Relaxed point defects in FeNi4 (Cmmm)

Each is one defect in a periodic cell, named by the atoms that it adds and removes. Nearby atoms may have rearranged, and its site needn't be the most stable one. Unless it was free, the lattice is the bulk crystal's, which may come from another functional.

One Fe vacancy (Fe17Ni72, net moment 105 μB), relaxed in r2SCAN:
89
Lattice="-5.262 -8.7446 0 0 -17.4892 0 0 0 10.5381" pbc="T T T"
Ni -3.509 -21 0.007
Ni -1.753 -19.244 0.001
Ni -3.503 -17.486 0.002
Ni 0 -17.476 0.017
Ni -1.727 -15.737 0.024
Ni -3.501 -13.981 0.005
Ni 0 -13.996 0.026
Ni -1.753 -12.255 0.007
Ni -3.509 -10.499 0.001
Ni 0 -10.494 0.007
Ni -1.759 -8.741 0.002
Ni -3.535 -6.993 0.024
Ni 0 -6.987 0.003
Ni -1.761 -5.237 0.005
Ni 0 -3.512 0
Ni -3.541 -22.773 1.756
Fe -3.494 -19.237 1.756
Ni -1.73 -17.474 1.756
Fe -3.491 -15.723 1.756
Ni -1.721 -14.028 1.756
Ni -3.497 -12.237 1.756
Ni 0 -12.233 1.756
Fe -1.768 -10.492 1.756
Ni -3.532 -8.729 1.756
Ni 0 -8.738 1.756
Fe -1.77 -6.978 1.756
Ni 0 -5.26 1.756
Ni -1.765 -3.493 1.756
Fe 0 -1.767 1.756
Ni -3.509 -21 3.506
Ni -1.753 -19.244 3.512
Ni -3.503 -17.486 3.511
Ni 0 -17.476 3.495
Ni -1.727 -15.737 3.489
Ni -3.501 -13.981 3.507
Ni 0 -13.996 3.486
Ni -1.753 -12.255 3.506
Ni -3.509 -10.499 3.512
Ni 0 -10.494 3.506
Ni -1.759 -8.741 3.511
Ni -3.535 -6.993 3.489
Ni 0 -6.987 3.51
Ni -1.761 -5.237 3.507
Ni 0 -3.512 3.512
Ni -3.512 -22.751 5.262
Fe -3.51 -19.255 5.268
Ni -1.753 -17.489 5.267
Fe -3.49 -15.721 5.251
Fe 0 -15.724 5.256
Ni -1.75 -14.006 5.262
Ni -3.508 -12.23 5.267
Ni 0 -12.241 5.253
Fe -1.752 -10.511 5.268
Ni -3.509 -8.744 5.267
Ni 0 -8.74 5.267
Fe -1.772 -6.976 5.251
Ni 0 -5.264 5.268
Ni -1.754 -3.486 5.267
Fe 0 -1.753 5.254
Ni -3.509 -20.998 7.025
Ni -1.752 -19.243 7.025
Ni -3.508 -17.486 7.025
Ni -1.752 -15.733 7.025
Ni -3.508 -13.983 7.025
Ni 0 -13.981 7.025
Ni -1.753 -12.254 7.025
Ni -3.51 -10.499 7.025
Ni 0 -10.505 7.025
Ni -1.754 -8.741 7.025
Ni -3.51 -6.988 7.025
Ni 0 -6.99 7.025
Ni -1.754 -5.239 7.025
Ni 0 -3.507 7.025
Ni 0 0.001 7.025
Ni -3.512 -22.751 8.789
Fe -3.51 -19.255 8.783
Ni -1.753 -17.489 8.783
Fe -3.49 -15.721 8.8
Fe 0 -15.724 8.794
Ni -1.75 -14.006 8.789
Ni -3.508 -12.23 8.784
Ni 0 -12.241 8.798
Fe -1.752 -10.511 8.783
Ni -3.509 -8.744 8.783
Ni 0 -8.74 8.784
Fe -1.772 -6.976 8.8
Ni 0 -5.264 8.783
Ni -1.754 -3.486 8.784
Fe 0 -1.753 8.797

One Ni vacancy (Fe18Ni71, net moment 107.5 μB), relaxed in r2SCAN:
89
Lattice="-5.262 -8.7446 0 0 -17.4892 0 0 0 10.5381" pbc="T T T"
Ni -1.762 -19.245 0.008
Ni -3.51 -17.497 0.008
Ni -1.754 -15.731 0.006
Ni -3.507 -13.979 0.002
Ni 0 -13.958 0.011
Ni -3.5 -10.501 0.008
Ni 0 -10.511 0
Ni -1.752 -8.752 0.008
Ni -3.508 -6.986 0.006
Ni 0 -6.992 0.007
Ni -1.755 -5.234 0.002
Ni 0 -3.509 0.003
Ni 0 0.001 0.007
Ni -3.535 -22.717 1.756
Fe -3.561 -19.309 1.756
Ni -1.761 -17.497 1.756
Fe -3.498 -15.713 1.756
Fe 0 -15.711 1.756
Ni -1.727 -13.973 1.756
Ni -3.492 -12.233 1.756
Fe -1.701 -10.565 1.756
Ni -3.501 -8.752 1.756
Ni 0 -8.761 1.756
Fe -1.764 -6.969 1.756
Ni 0 -5.257 1.756
Ni -1.77 -3.488 1.756
Fe 0 -1.771 1.756
Ni -3.516 -21.002 3.515
Ni -1.762 -19.245 3.504
Ni -3.51 -17.497 3.505
Ni -1.754 -15.731 3.507
Ni -3.507 -13.979 3.511
Ni 0 -13.958 3.502
Ni -1.746 -12.257 3.515
Ni -3.5 -10.501 3.504
Ni 0 -10.511 3.513
Ni -1.752 -8.752 3.505
Ni -3.508 -6.986 3.507
Ni 0 -6.992 3.506
Ni -1.755 -5.234 3.511
Ni 0 -3.509 3.51
Ni 0 0.001 3.506
Ni -3.508 -22.748 5.268
Fe -3.507 -19.252 5.266
Ni -1.752 -17.487 5.264
Fe -3.506 -15.723 5.264
Fe 0 -15.711 5.255
Ni -1.754 -14.004 5.268
Ni -3.509 -12.227 5.266
Ni 0 -12.223 5.259
Fe -1.755 -10.508 5.266
Ni -3.51 -8.743 5.264
Ni 0 -8.739 5.267
Fe -1.756 -6.979 5.264
Ni 0 -5.263 5.267
Ni -1.753 -3.482 5.266
Fe 0 -1.763 5.261
Ni -3.506 -20.996 7.025
Ni -1.752 -19.241 7.025
Ni -3.505 -17.488 7.025
Ni 0 -17.486 7.025
Ni -1.75 -15.735 7.025
Ni -3.509 -13.981 7.025
Ni 0 -13.978 7.025
Ni -1.756 -12.252 7.025
Ni -3.51 -10.497 7.025
Ni 0 -10.497 7.025
Ni -1.757 -8.743 7.025
Ni -3.512 -6.99 7.025
Ni 0 -6.992 7.025
Ni -1.753 -5.237 7.025
Ni 0 -3.508 7.025
Ni -3.508 -22.748 8.782
Fe -3.507 -19.252 8.785
Ni -1.752 -17.487 8.787
Fe -3.506 -15.723 8.787
Fe 0 -15.711 8.796
Ni -1.754 -14.004 8.782
Ni -3.509 -12.227 8.784
Ni 0 -12.223 8.791
Fe -1.755 -10.508 8.785
Ni -3.51 -8.743 8.787
Ni 0 -8.739 8.784
Fe -1.756 -6.979 8.787
Ni 0 -5.263 8.783
Ni -1.753 -3.482 8.784
Fe 0 -1.763 8.789
Ni -3.516 -21.002 10.536
Ni -1.746 -12.257 10.536
